Relaxed structures from a DFT study of H in place of O at the 180° domain wall on (010) in polar orthorhombic (Pca21) Hf0.5Zr0.5O2

They can include metastable forms and reference structures, such as a clean host or a free molecule. Learned potentials proposed many of the starting structures, and made any amorphous part.

The defect with the wall at one place (HHf28O111Zr28, charge +1), relaxed in r2SCAN+rVV10:
168
Lattice="5.0629 5.2509 0 -5.0629 5.2509 0 0.001 0.0001 35.2089" pbc="T T T"
O -1.262 1.375 0.225
O -3.808 6.511 0.227
O 1.255 6.511 0.227
O -1.261 6.626 0.226
Hf 0.031 2.807 1.162
Zr -2.502 5.076 1.166
Zr 2.561 5.076 1.167
Hf 0.03 8.058 1.162
O -3.152 3.27 2.108
O 1.91 3.27 2.108
O -0.613 4.561 2.137
O -0.613 9.812 2.137
O -0.601 1.933 2.887
O -3.146 5.898 2.911
O 1.917 5.898 2.911
O -0.601 7.184 2.887
Hf 0.051 0.172 3.86
Hf 0.051 5.423 3.86
Zr -2.481 7.702 3.852
Zr 2.582 7.703 3.852
O -1.209 3.862 4.818
O -3.756 4.005 4.815
O 1.307 4.005 4.815
O -1.209 9.113 4.817
O 1.311 1.38 5.24
O -1.206 6.487 5.238
O 3.857 6.487 5.238
O 1.311 6.631 5.24
Hf 0.052 2.794 6.182
Zr -2.479 5.074 6.188
Zr 2.583 5.075 6.187
Hf 0.052 8.045 6.182
O -3.143 3.269 7.144
O 1.92 3.269 7.144
O -0.599 4.551 7.17
O -0.599 9.802 7.169
O -0.601 1.929 7.919
O -3.142 5.887 7.947
O 1.92 5.887 7.947
O -0.601 7.18 7.919
Hf 0.042 0.172 8.881
Hf 0.042 5.423 8.882
Zr -2.491 7.692 8.873
Zr 2.572 7.691 8.873
O 1.269 3.875 9.828
O -1.246 3.986 9.832
O 3.816 3.986 9.831
O 1.269 9.125 9.828
O 1.297 1.366 10.276
O -1.219 6.494 10.279
O 3.844 6.495 10.279
O 1.297 6.616 10.277
Hf 0.003 2.793 11.187
Zr -2.53 5.066 11.19
Zr 2.536 5.064 11.191
Hf 0.001 8.044 11.189
O -1.869 3.266 12.165
O 0.655 4.537 12.196
O -1.874 8.511 12.162
O 0.648 9.793 12.19
O 0.623 1.923 12.938
O 0.626 7.17 12.934
O -1.899 5.881 12.963
O 3.17 5.882 12.96
Hf -0.029 0.159 13.888
Hf -0.037 5.407 13.884
Zr -2.568 7.695 13.879
Zr 2.504 7.689 13.873
O 1.23 3.841 14.896
O -1.274 3.995 14.89
O 3.781 4 14.869
O 1.242 9.093 14.865
O -1.298 1.383 15.29
O -3.847 6.468 15.296
O 1.216 6.457 15.281
O -1.3 6.633 15.28
Hf -0.031 2.773 16.238
Zr -2.559 5.07 16.218
Zr 2.503 5.077 16.212
Hf -0.017 8.018 16.205
O -1.859 3.289 17.246
O -1.841 8.546 17.217
O 0.646 9.769 17.219
O 0.683 4.488 17.297
O 0.631 7.154 17.943
O 0.64 1.874 17.99
O -1.879 5.918 17.956
O 3.169 5.904 17.964
Hf -0.082 0.109 18.882
Hf -0.074 5.405 18.922
Zr -2.583 7.733 18.868
Zr 2.481 7.703 18.932
O 3.72 4.025 19.903
O -1.342 4.055 19.934
O 1.185 9.111 19.905
O 1.184 3.737 19.98
H -3.86 6.373 20.207
O -1.233 1.4 20.301
O 1.187 6.444 20.299
O -1.421 6.671 20.325
Hf -0.13 2.856 21.347
Zr -2.603 5.087 21.331
Zr 2.476 5.074 21.305
Hf -0.079 8.039 21.283
O 0.619 9.81 22.243
O -1.909 3.344 22.277
O 3.204 3.33 22.284
O 0.635 4.558 22.31
O 0.72 1.862 22.867
O -1.86 5.938 23
O 3.198 5.97 22.974
O 0.64 7.179 22.97
Hf -0.059 0.17 23.985
Hf -0.052 5.437 24.015
Zr -2.571 7.724 23.995
Zr 2.46 7.717 24.022
O 1.189 3.849 24.943
O -1.329 4.04 24.946
O 3.738 4.046 24.949
O 1.183 9.115 24.94
O -1.305 1.408 25.334
O -3.863 6.488 25.311
O 1.212 6.493 25.351
O -1.309 6.666 25.354
Hf -0.056 2.805 26.338
Zr -2.592 5.102 26.347
Hf -0.057 8.063 26.348
Zr 2.478 5.09 26.354
O -1.897 3.301 27.283
O 3.173 3.302 27.293
O 0.63 4.552 27.312
O 0.63 9.807 27.314
O 0.653 1.915 28.006
O -1.874 5.931 28.04
O 3.193 5.936 28.037
O 0.644 7.171 28.017
Hf -0.037 0.18 29.04
Hf -0.037 5.428 29.038
Zr -2.569 7.717 29.036
Zr 2.493 7.721 29.032
O 1.212 3.864 29.978
O -1.304 4.027 29.976
O 3.759 4.028 29.977
O 1.212 9.117 29.979
O -1.293 1.397 30.388
O -3.84 6.495 30.388
O 1.224 6.495 30.387
O -1.293 6.646 30.391
Hf -0.041 2.807 31.367
Zr -2.572 5.087 31.374
Zr 2.491 5.088 31.373
Hf -0.04 8.057 31.367
O -1.904 3.28 32.303
O 3.158 3.279 32.303
O 0.616 4.566 32.328
O 0.616 9.817 32.328
O 0.635 1.936 33.074
O -1.887 5.904 33.103
O 3.177 5.905 33.102
O 0.635 7.187 33.074
Hf -0.011 0.184 34.065
Hf -0.011 5.435 34.065
Zr -2.541 7.705 34.059
Zr 2.522 7.705 34.059
O -1.233 3.884 34.985
O -3.781 4.003 34.989
O 1.282 4.003 34.988
O -1.233 9.135 34.985

The defect with the wall at one place (HHf28O111Zr28, charge +1), relaxed in r2SCAN+rVV10:
168
Lattice="5.0629 5.2509 0 -5.0629 5.2509 0 0.001 0.0001 35.2089" pbc="T T T"
O -1.237 1.383 0.226
O -3.785 6.511 0.228
O 1.278 6.511 0.229
O -1.237 6.633 0.225
Hf 0.06 2.811 1.136
Zr -2.476 5.084 1.14
Zr 2.589 5.084 1.143
Hf 0.056 8.063 1.137
O -3.135 3.287 2.116
O 1.934 3.283 2.112
O -0.595 4.558 2.145
O -0.588 9.815 2.14
O -0.56 1.946 2.888
O -3.106 5.905 2.912
O 1.954 5.909 2.909
O -0.567 7.196 2.884
Hf 0.097 0.178 3.837
Hf 0.088 5.434 3.83
Zr -2.442 7.713 3.829
Zr 2.63 7.718 3.823
O -1.183 3.874 4.842
O -3.715 4.029 4.844
O 1.334 4.025 4.814
O -1.173 9.119 4.822
O -1.155 1.235 5.229
O -1.156 6.486 5.236
O -3.701 6.651 5.248
O 1.362 6.663 5.232
Hf 0.087 2.802 6.164
Zr -2.437 5.101 6.195
Zr 2.609 5.104 6.158
Hf 0.09 8.047 6.155
O 1.93 3.308 7.146
O -3.166 3.336 7.22
O -0.602 4.532 7.221
O -0.625 9.772 7.2
O -0.579 1.906 7.881
O 1.954 5.923 7.917
O -0.566 7.166 7.883
O -3.124 5.957 7.971
Hf 0.108 0.135 8.826
Zr -2.377 7.765 8.819
Hf 0.119 5.419 8.888
Zr 2.671 7.722 8.866
O -1.112 3.818 9.883
O 1.394 4.005 9.853
O -3.667 4.131 9.927
O -1.107 9.09 9.858
H 1.398 1.485 10.2
O -1.2 6.467 10.244
O 1.396 6.674 10.248
O -1.024 1.198 10.271
Zr 2.678 5.082 11.245
Hf 0.129 2.792 11.269
Zr -2.341 5.035 11.298
Hf 0.126 8.047 11.25
O -3.109 3.271 12.229
O 1.965 3.259 12.166
O -0.553 4.488 12.248
O -0.599 9.748 12.262
O -0.595 1.888 12.922
O 1.942 5.897 12.94
O -3.186 5.95 12.868
O -0.591 7.107 12.898
Zr -2.407 7.707 13.934
Hf 0.105 0.153 13.952
Hf 0.13 5.409 13.973
Zr 2.649 7.691 13.957
O -1.125 3.834 14.896
O -3.672 4.024 14.891
O 1.396 4.01 14.889
O -1.128 9.078 14.904
O -1.145 1.208 15.3
O -1.148 6.465 15.283
O -3.685 6.638 15.271
O 1.367 6.631 15.297
Hf 0.121 2.777 16.288
Zr -2.412 5.073 16.298
Zr 2.652 5.066 16.307
Hf 0.117 8.036 16.294
O -3.108 3.277 17.235
O 1.954 3.274 17.238
O -0.561 4.531 17.259
O -0.567 9.78 17.269
O -0.583 1.899 17.963
O -3.13 5.913 17.986
O 1.938 5.911 17.992
O -0.587 7.146 17.961
Hf 0.1 0.161 18.99
Hf 0.1 5.409 18.986
Zr -2.431 7.7 18.985
Zr 2.633 7.701 18.983
O -1.15 3.849 19.928
O -3.696 4.011 19.926
O 1.367 4.01 19.926
O -1.15 9.099 19.929
O -1.161 1.229 20.338
O -1.16 6.478 20.336
O -3.707 6.631 20.34
O 1.355 6.632 20.339
Hf 0.103 2.793 21.316
Zr -2.428 5.073 21.325
Zr 2.634 5.074 21.324
Hf 0.103 8.043 21.315
O -3.097 3.268 22.253
O 1.965 3.268 22.253
O -0.553 4.554 22.278
O -0.552 9.806 22.278
O -0.573 1.927 23.023
O -0.574 7.177 23.023
O -3.113 5.895 23.052
O 1.949 5.895 23.052
Hf 0.073 0.177 24.013
Hf 0.073 5.428 24.013
Zr -2.46 7.698 24.009
Zr 2.603 7.698 24.009
O 1.295 3.879 24.935
O -1.221 3.998 24.937
O 3.842 3.998 24.937
O 1.295 9.13 24.935
O -1.194 1.255 25.386
O 1.322 1.371 25.383
O -1.193 6.506 25.386
O 1.322 6.622 25.383
Hf 0.03 2.805 26.319
Zr -2.5 5.073 26.326
Zr 2.563 5.073 26.326
Hf 0.03 8.056 26.319
O -1.849 3.27 27.267
O -4.39 4.56 27.295
O 0.673 4.56 27.295
O -1.849 8.521 27.267
O 0.662 1.934 28.045
O 0.662 7.185 28.045
O -1.858 5.9 28.07
O 3.205 5.9 28.07
Hf 0.01 0.175 29.018
Hf 0.01 5.426 29.018
Zr -2.522 7.706 29.011
Zr 2.541 7.706 29.011
O 1.27 3.868 29.976
O -1.247 4.011 29.974
O 3.816 4.011 29.973
O 1.27 9.118 29.976
O -1.251 1.386 30.398
O -3.797 6.493 30.396
O 1.265 6.493 30.396
O -1.251 6.637 30.398
Hf 0.008 2.803 31.34
Zr -2.523 5.083 31.347
Zr 2.54 5.083 31.347
Hf 0.008 8.053 31.34
O -1.859 3.279 32.303
O 0.659 4.561 32.328
O -1.859 8.53 32.302
O 0.659 9.812 32.327
O 0.662 1.941 33.077
O -1.861 5.899 33.106
O 3.202 5.899 33.106
O 0.663 7.192 33.077
Hf 0.018 0.185 34.038
Hf 0.019 5.437 34.039
Zr -2.512 7.706 34.032
Zr 2.551 7.705 34.033
O -1.209 3.891 34.988
O -3.756 4.002 34.989
O 1.307 4.002 34.99
O -1.209 9.142 34.986

The defect with the wall at one place (HHf28O111Zr28, charge +1), relaxed in r2SCAN+rVV10:
168
Lattice="5.0629 5.2509 0 -5.0629 5.2509 0 0.001 0.0001 35.2089" pbc="T T T"
O -1.267 1.371 0.228
O -3.813 6.503 0.229
O 1.249 6.503 0.229
O -1.267 6.622 0.228
Hf 0.026 2.801 1.152
Zr -2.506 5.071 1.156
Zr 2.557 5.071 1.156
Hf 0.026 8.052 1.152
O 1.905 3.266 2.111
O -0.618 4.553 2.139
O 1.905 8.517 2.111
O -0.618 9.803 2.14
O -0.6 1.929 2.889
O -3.145 5.891 2.914
O 1.918 5.89 2.914
O -0.6 7.18 2.889
Zr -2.481 7.696 3.841
Zr 2.581 7.696 3.841
Hf 0.051 0.167 3.85
Hf 0.051 5.418 3.851
O -1.214 3.858 4.821
O -3.761 3.999 4.817
O 1.302 3.999 4.819
O -1.214 9.108 4.822
O 1.314 1.376 5.244
O -1.203 6.479 5.24
O 3.86 6.48 5.24
O 1.313 6.626 5.243
Hf 0.049 2.788 6.172
Zr -2.483 5.071 6.178
Zr 2.583 5.07 6.178
Hf 0.05 8.038 6.174
O -3.143 3.264 7.143
O 1.913 3.269 7.152
O -0.608 4.54 7.176
O -0.599 9.795 7.172
O -0.598 1.925 7.921
O -0.601 7.176 7.921
O -3.139 5.881 7.954
O 1.922 5.879 7.951
Hf 0.045 0.167 8.874
Hf 0.042 5.415 8.87
Zr -2.493 7.689 8.868
Zr 2.579 7.687 8.859
O 1.265 3.872 9.848
O -1.238 3.974 9.849
O 3.816 3.982 9.828
O 1.276 9.118 9.819
O 1.299 1.368 10.29
O -1.217 6.486 10.275
O 3.849 6.492 10.283
O 1.301 6.609 10.276
Hf -0.002 2.786 11.203
Zr -2.529 5.061 11.182
Zr 2.533 5.072 11.175
Hf 0.008 8.031 11.17
O -1.871 3.268 12.187
O 0.669 4.511 12.24
O -1.856 8.526 12.158
O 0.634 9.792 12.162
O -1.899 5.901 12.943
O 0.608 7.175 12.932
O 0.625 1.893 12.977
O 3.152 5.889 12.951
Hf -0.075 0.116 13.847
Zr -2.574 7.728 13.834
Hf -0.067 5.412 13.89
Zr 2.488 7.701 13.899
O 1.196 3.75 14.936
O -1.332 4.046 14.891
O 3.733 4.017 14.86
O 1.197 9.123 14.863
H -3.851 6.386 15.18
O -1.224 1.395 15.271
O 1.198 6.453 15.269
O -1.408 6.666 15.293
Hf -0.069 8.041 16.244
Hf -0.117 2.857 16.305
Zr -2.592 5.084 16.292
Zr 2.488 5.074 16.264
O -1.9 3.34 17.235
O 3.208 3.327 17.242
O 0.625 9.812 17.204
O 0.639 4.56 17.268
O 0.721 1.864 17.832
O 3.199 5.967 17.939
O 0.642 7.181 17.934
O -1.858 5.936 17.964
Hf -0.054 0.171 18.947
Hf -0.047 5.437 18.976
Zr -2.566 7.723 18.956
Zr 2.465 7.716 18.983
O 1.194 3.849 19.903
O -1.324 4.04 19.907
O 3.743 4.045 19.91
O 1.187 9.115 19.902
O -1.3 1.408 20.295
O -3.857 6.488 20.273
O 1.217 6.493 20.312
O -1.304 6.665 20.315
Hf -0.052 2.804 21.3
Zr -2.587 5.101 21.308
Zr 2.483 5.09 21.315
Hf -0.052 8.062 21.309
O -1.89 3.301 22.246
O 3.179 3.302 22.256
O 0.636 4.55 22.276
O 0.636 9.805 22.277
O 0.656 1.913 22.966
O -1.87 5.931 22.999
O 3.196 5.936 22.997
O 0.648 7.168 22.976
Hf -0.037 0.177 24.001
Hf -0.038 5.426 23.999
Zr -2.569 7.718 23.996
Zr 2.493 7.722 23.993
O 1.21 3.858 24.946
O -1.306 4.031 24.945
O 3.757 4.032 24.945
O 1.21 9.111 24.946
O -1.293 1.404 25.346
O -3.84 6.488 25.345
O 1.224 6.487 25.345
O -1.293 6.652 25.348
Hf -0.038 2.801 26.333
Zr -2.57 5.09 26.34
Zr 2.492 5.09 26.339
Hf -0.038 8.052 26.332
O -1.878 3.294 27.288
O 0.643 4.547 27.315
O -1.878 8.545 27.288
O 0.644 9.798 27.316
O 0.652 1.915 28.018
O -1.867 5.923 28.045
O 3.196 5.923 28.044
O 0.652 7.166 28.018
Hf -0.03 0.173 29.029
Hf -0.03 5.424 29.029
Zr -2.561 7.713 29.022
Zr 2.501 7.712 29.023
O 1.223 3.86 29.981
O -1.293 4.019 29.979
O 3.77 4.02 29.979
O 1.223 9.11 29.981
O -1.29 1.39 30.392
O -3.836 6.488 30.39
O 1.227 6.488 30.39
O -1.29 6.641 30.393
Hf -0.034 2.8 31.356
Zr -2.566 5.081 31.362
Zr 2.497 5.081 31.363
Hf -0.034 8.051 31.356
O -1.899 3.274 32.305
O 0.621 4.558 32.331
O -1.899 8.525 32.305
O 0.621 9.809 32.331
O 0.632 1.932 33.077
O -1.889 5.896 33.105
O 3.174 5.896 33.105
O 0.632 7.183 33.077
Zr -2.544 7.699 34.047
Zr 2.519 7.699 34.047
Hf -0.014 0.178 34.055
Hf -0.014 5.429 34.054
O -1.238 3.88 34.987
O -3.786 3.994 34.991
O 1.277 3.994 34.991
O -1.238 9.131 34.988

The defect with the wall at one place (HHf28O111Zr28, charge +1), relaxed in r2SCAN+rVV10:
168
Lattice="5.0629 5.2509 0 -5.0629 5.2509 0 0.001 0.0001 35.2089" pbc="T T T"
O -1.277 1.375 0.227
O -3.824 6.508 0.23
O 1.239 6.508 0.23
O -1.277 6.626 0.227
Hf 0.014 2.806 1.152
Zr -2.519 5.077 1.158
Zr 2.544 5.077 1.157
Hf 0.014 8.057 1.152
O 1.887 3.275 2.115
O -0.635 4.557 2.143
O 1.887 8.526 2.115
O -0.635 9.808 2.143
O -0.62 1.936 2.889
O -3.163 5.899 2.914
O 1.9 5.898 2.914
O -0.62 7.187 2.888
Zr -2.498 7.705 3.842
Zr 2.564 7.706 3.843
Hf 0.033 0.175 3.851
Hf 0.034 5.426 3.851
O -1.234 3.863 4.829
O -3.78 4.014 4.826
O 1.283 4.014 4.827
O -1.233 9.114 4.828
O 1.294 1.393 5.24
O -1.223 6.483 5.239
O 3.841 6.484 5.239
O 1.294 6.645 5.24
Hf 0.026 2.795 6.177
Zr -2.507 5.086 6.182
Zr 2.558 5.085 6.184
Hf 0.023 8.047 6.178
O 1.866 3.294 7.173
O -0.661 4.534 7.201
O 1.861 8.548 7.174
O -0.654 9.79 7.198
O -0.64 1.923 7.91
O -3.186 5.911 7.936
O 1.874 5.914 7.93
O -0.647 7.173 7.907
Hf 0.033 0.169 8.879
Hf 0.026 5.423 8.872
Zr -2.504 7.707 8.871
Zr 2.567 7.711 8.863
O -1.243 3.866 9.877
O -3.779 4.017 9.875
O 1.275 4.015 9.853
O -1.234 9.111 9.864
O 1.301 1.384 10.291
O -1.217 6.482 10.28
O 3.846 6.483 10.273
O 1.301 6.645 10.273
Hf 0.029 2.796 11.206
Zr -2.496 5.082 11.23
Zr 2.552 5.091 11.2
Hf 0.036 8.039 11.194
O -3.17 3.287 12.206
O 1.912 3.274 12.161
O -0.618 4.552 12.224
O -0.636 9.792 12.21
O -0.617 1.926 12.949
O -3.17 5.909 13.046
O 1.907 5.877 12.991
O -0.606 7.183 12.955
Hf 0.007 0.142 13.875
Hf 0.017 5.425 13.93
Zr -2.478 7.729 13.866
Zr 2.561 7.699 13.913
O 1.246 3.79 14.877
O -1.265 3.996 14.873
O 3.791 3.996 14.86
O 1.25 9.155 14.875
O -1.158 1.246 15.317
H 1.269 1.373 15.293
O -1.32 6.509 15.307
O 1.275 6.616 15.304
Hf -0.033 2.82 16.273
Zr -2.518 5.023 16.299
Zr 2.531 5.07 16.264
Hf -0.022 8.05 16.253
O -1.857 3.279 17.208
O 0.635 4.567 17.217
O -1.873 8.536 17.203
O 0.656 9.801 17.215
O 0.699 1.88 17.883
O -1.866 5.902 17.991
O 3.191 5.918 17.971
O 0.638 7.18 17.96
Hf -0.022 0.162 18.96
Hf -0.02 5.421 18.969
Zr -2.541 7.703 18.961
Zr 2.495 7.698 18.984
O 1.223 3.846 19.892
O -1.294 4.016 19.9
O 3.773 4.019 19.902
O 1.221 9.106 19.905
O -1.272 1.389 20.304
O -3.826 6.482 20.289
O 1.246 6.482 20.314
O -1.273 6.64 20.319
Hf -0.024 2.796 21.298
Zr -2.557 5.084 21.308
Zr 2.51 5.076 21.311
Hf -0.026 8.047 21.306
O -1.866 3.287 22.245
O -1.865 8.538 22.25
O 0.657 4.541 22.271
O 0.655 9.795 22.275
O 0.669 1.905 22.97
O -1.854 5.919 23.003
O 3.21 5.922 22.998
O 0.665 7.158 22.978
Hf -0.021 0.167 23.999
Hf -0.021 5.417 23.998
Zr -2.553 7.709 23.995
Zr 2.51 7.712 23.992
O 1.226 3.85 24.945
O -1.29 4.022 24.944
O 3.772 4.023 24.943
O 1.226 9.102 24.946
O -1.278 1.395 25.345
O -3.825 6.48 25.345
O 1.238 6.479 25.345
O -1.278 6.644 25.348
Hf -0.026 2.795 26.331
Zr -2.557 5.082 26.339
Zr 2.506 5.083 26.338
Hf -0.025 8.046 26.33
O -1.867 3.288 27.288
O 0.654 4.542 27.315
O -1.867 8.538 27.288
O 0.654 9.793 27.315
O 0.659 1.911 28.017
O -1.861 5.919 28.044
O 3.202 5.919 28.043
O 0.659 7.161 28.017
Hf -0.025 0.169 29.028
Hf -0.025 5.42 29.028
Zr -2.557 7.71 29.021
Zr 2.505 7.71 29.021
O 1.226 3.857 29.981
O -1.291 4.018 29.979
O 3.772 4.018 29.979
O 1.226 9.108 29.981
O -1.288 1.388 30.391
O -3.834 6.486 30.39
O 1.229 6.486 30.39
O -1.288 6.64 30.392
Hf -0.034 2.8 31.355
Zr -2.566 5.08 31.362
Zr 2.497 5.08 31.362
Hf -0.034 8.051 31.355
O -1.9 3.275 32.306
O 0.618 4.559 32.331
O -1.9 8.525 32.306
O 0.618 9.81 32.331
O 0.627 1.933 33.076
O -1.895 5.899 33.104
O 3.168 5.899 33.104
O 0.628 7.184 33.076
Zr -2.552 7.702 34.047
Zr 2.511 7.702 34.047
Hf -0.021 0.18 34.053
Hf -0.022 5.431 34.053
O -1.249 3.884 34.989
O -3.796 3.998 34.992
O 1.267 3.998 34.992
O -1.249 9.135 34.989

The defect with the wall at one place (HHf28O111Zr28, charge +1), relaxed in r2SCAN+rVV10:
168
Lattice="5.0629 5.2509 0 -5.0629 5.2509 0 0.001 0.0001 35.2089" pbc="T T T"
O -1.224 1.377 0.222
O -3.771 6.509 0.225
O 1.291 6.509 0.225
O -1.224 6.627 0.222
Hf 0.068 2.808 1.146
Hf 0.068 8.059 1.146
Zr -2.465 5.079 1.152
Zr 2.598 5.079 1.152
O -3.122 3.278 2.109
O 1.941 3.278 2.109
O -0.58 4.56 2.138
O -0.58 9.811 2.137
O -0.564 1.94 2.883
O -3.107 5.903 2.908
O 1.957 5.903 2.908
O -0.564 7.191 2.882
Hf 0.09 0.18 3.844
Hf 0.09 5.431 3.844
Zr -2.441 7.711 3.836
Zr 2.621 7.711 3.837
O -1.176 3.868 4.824
O -3.722 4.02 4.821
O 1.34 4.02 4.822
O -1.176 9.119 4.822
O -1.165 1.238 5.233
O -1.165 6.488 5.232
O -3.712 6.651 5.234
O 1.351 6.652 5.234
Hf 0.084 2.801 6.171
Zr -2.45 5.093 6.176
Zr 2.615 5.093 6.179
Hf 0.081 8.053 6.171
O -3.15 3.308 7.173
O 1.919 3.304 7.169
O -0.608 4.538 7.2
O -0.6 9.796 7.195
O -0.583 1.928 7.901
O -3.127 5.921 7.926
O 1.932 5.925 7.922
O -0.59 7.179 7.896
Hf 0.098 0.175 8.871
Hf 0.09 5.431 8.864
Zr -2.44 7.718 8.863
Zr 2.632 7.723 8.857
O -1.179 3.868 9.882
O -3.712 4.035 9.885
O 1.338 4.032 9.854
O -1.17 9.114 9.863
O -1.15 1.232 10.261
O -1.151 6.482 10.268
O -3.696 6.656 10.279
O 1.367 6.668 10.263
Hf 0.09 2.801 11.202
Zr -2.434 5.102 11.232
Zr 2.611 5.106 11.196
Hf 0.094 8.046 11.193
O 1.932 3.307 12.183
O -0.623 9.774 12.236
O -3.163 3.335 12.256
O -0.6 4.534 12.256
O -0.584 1.907 12.919
O -0.571 7.167 12.921
O 1.949 5.922 12.954
O -3.128 5.956 13.009
Hf 0.1 0.137 13.865
Hf 0.111 5.419 13.926
Zr 2.662 7.719 13.905
Zr -2.384 7.762 13.857
O -1.122 3.825 14.911
O 1.385 3.997 14.883
O -1.117 9.095 14.889
O -3.676 4.122 14.956
H 1.389 1.47 15.245
O -1.035 1.206 15.312
O -1.207 6.473 15.288
O 1.387 6.662 15.29
Hf 0.121 2.8 16.303
Zr -2.351 5.029 16.329
Zr 2.672 5.075 16.278
Hf 0.119 8.049 16.284
O -3.084 3.249 17.236
O 1.983 3.236 17.177
O -0.533 4.51 17.255
O -0.575 9.768 17.268
O -3.167 5.922 17.936
O -0.581 1.91 17.982
O 1.954 5.871 18
O -0.579 7.131 17.958
Hf 0.069 0.162 18.99
Hf 0.094 5.421 19.01
Zr -2.448 7.692 18.972
Zr 2.611 7.678 18.992
O 1.302 3.858 19.887
O -1.217 3.992 19.893
O 1.298 9.116 19.89
O -1.221 9.233 19.902
O -1.19 6.5 20.335
O -3.728 6.603 20.319
O 1.326 6.602 20.342
O -1.186 1.24 20.351
Hf 0.04 2.788 21.295
Zr -2.492 5.061 21.307
Zr 2.574 5.054 21.316
Hf 0.038 8.047 21.3
O -1.837 3.254 22.223
O 0.682 4.547 22.25
O -1.836 8.507 22.232
O -4.379 4.55 22.254
O 0.686 1.912 22.992
O -1.835 5.893 23.022
O 3.225 5.892 23.027
O 0.683 7.165 22.997
Hf 0.024 0.161 24
Hf 0.025 5.411 23.997
Zr -2.507 7.695 23.997
Zr 2.555 7.698 23.993
O 1.275 3.849 24.938
O -1.241 4.006 24.936
O 3.822 4.006 24.938
O 1.275 9.1 24.939
O -3.776 6.476 25.349
O 1.287 6.476 25.349
O -1.229 1.381 25.351
O -1.229 6.63 25.351
Hf 0.023 2.789 26.326
Zr -2.507 5.073 26.335
Zr 2.555 5.074 26.335
Hf 0.024 8.039 26.326
O -1.821 3.28 27.282
O -4.364 4.537 27.309
O 0.698 4.537 27.308
O -1.822 8.53 27.282
O 0.704 1.907 28.016
O -1.817 5.911 28.043
O 3.246 5.911 28.043
O 0.704 7.158 28.017
Hf 0.024 0.165 29.023
Hf 0.024 5.416 29.024
Zr -2.508 7.704 29.018
Zr 2.555 7.704 29.018
O 1.276 3.854 29.976
O -1.241 4.013 29.974
O 3.822 4.013 29.974
O 1.276 9.105 29.977
O -1.237 1.384 30.389
O -3.784 6.484 30.387
O 1.278 6.484 30.387
O -1.238 6.635 30.389
Hf 0.016 2.797 31.35
Hf 0.016 8.048 31.35
Zr -2.515 5.078 31.358
Zr 2.548 5.077 31.358
O -1.85 3.272 32.3
O 0.668 4.558 32.325
O -1.85 8.523 32.3
O 0.668 9.809 32.325
O 0.678 1.933 33.072
O -1.845 5.897 33.1
O 3.218 5.897 33.101
O 0.678 7.184 33.072
Hf 0.031 0.181 34.048
Hf 0.031 5.432 34.048
Zr -2.5 7.702 34.043
Zr 2.563 7.702 34.043
O -1.196 3.885 34.984
O -3.743 4 34.986
O 1.32 4 34.986
O -1.196 9.136 34.984
